Crystal record: KRb3Sr4Bi2As2 (Imm2)

This crystal was modelled from RbSrBi (P4/nmm; itself a constructed crystal) by replacing 25% of the Rb by K in an ordered pattern, then replacing 50% of the Bi by As in an ordered pattern.

HSE06: hybrid DFT, gave the structure
r2SCAN: meta-GGA DFT, relaxed for itself
r2SCAN+SOC: meta-GGA DFT, relaxed for itself
Hartree-Fock+SOC: Hartree-Fock theory, relaxed for itself

Computing times, on virtual CPUs of a shared AMD EPYC server
Method | k-points | One run
HSE06 | 3×3×3 | 1.7 min on 2 CPUs
r2SCAN | 3×3×3 | 92 s on 1 CPU
r2SCAN+SOC | 3×3×3 | 64 s on 4 CPUs
Hartree-Fock+SOC | 2×2×2 | 3.9 min on 8 CPUs
One run is the wall time to compute the 12-atom cell from scratch, at fixed geometry with those k-points, plus any analysis of its bands, orbitals and charges, which differs between methods. Semilocal runs correct the energies, forces and stresses of Hartree-Fock+SOC for a coarse k-mesh, and a single run's time leaves them out.

Hartree-Fock is exact exchange with no correlation, and so no screening. Hartree-Fock typically makes a semiconductor's gap 5.9 eV too wide.

Property | HSE06 | r2SCAN | r2SCAN+SOC | Hartree-Fock+SOC
Band gap (eV) | 1.23 | 1.14 | 0.92 | 5.04
Formation energy (eV/atom) | −0.824 | −0.912 | −0.903 | n/a
Volume per atom (Å³) | 43.85 | 43.67 | 43.66 | 48.70
Harmonic-mean electron mass (m_e) | n/a | 0.214 | 0.209 | n/a
Harmonic-mean hole mass (m_e) | n/a | 0.98 | 1.56 | n/a

In HSE06 the gap is indirect.

At 0 K, HSE06 finds a vibration that is very soft or unstable. Its HSE06 energy of mixing from KRb3Sr4Bi4 and KRb3Sr4As4 in the I4mm structure is +8 meV/atom.

{"space_group": "Imm2 (No. 44)", "abc_angstrom": [7.875, 7.988, 16.728], "angles": [90, 90, 90], "sites": [["K", "2a", 0, 0, 0.0466], ["Rb", "2a", 0, 0, 0.5716], ["Rb", "2b", 0.5, 0, 0.451], ["Rb", "2b", 0, 0.5, 0.4281], ["Sr", "8e", 0.25, 0.2569, 0.2501], ["As", "2a", 0, 0, 0.838], ["Bi", "2a", 0, 0, 0.359], ["As", "2b", 0, 0.5, 0.1646], ["Bi", "2b", 0.5, 0, 0.1406]]}